Relaxed crystal structures

LiFe2Si (Pmmn), relaxed in r2SCAN:
{"group": "Pmmn", "origin": 2, "cell": {"a": 4.081, "b": 5.198, "c": 4.404}, "sites": [["Li", "2a", 0.25, 0.25, 0.1601], ["Fe", "4e", 0.25, 0.0074, 0.6637], ["Si", "2b", 0.25, 0.75, 0.1823]]}

Fe3SiH (Pm-3m), relaxed in r2SCAN:
{"group": "Pm-3m", "cell": {"a": 3.654}, "sites": [["Si", "1a", 0, 0, 0], ["Fe", "3c", 0, 0.5, 0.5], ["H", "1b", 0.5, 0.5, 0.5]]}

MnFeSi (P-3m1), relaxed in r2SCAN:
{"group": "P-3m1", "cell": {"a": 4.01, "c": 5.042}, "sites": [["Mn", "1a", 0, 0, 0], ["Mn", "1b", 0, 0, 0.5], ["Fe", "2d", "1/3", "2/3", 0.2036], ["Si", "2d", "1/3", "2/3", 0.7329]]}
